Relaxed crystal structures

NaSr2Nb2O7 (I4/mmm), relaxed in r2SCAN:
{"group": "I4/mmm", "cell": {"a": 3.996, "c": 20.531}, "sites": [["Na", "2a", 0, 0, 0], ["Sr", "4e", 0, 0, 0.1849], ["Nb", "4e", 0, 0, 0.4039], ["O", "2b", 0, 0, 0.5], ["O", "4e", 0, 0, 0.3041], ["O", "8g", 0, 0.5, 0.099]]}
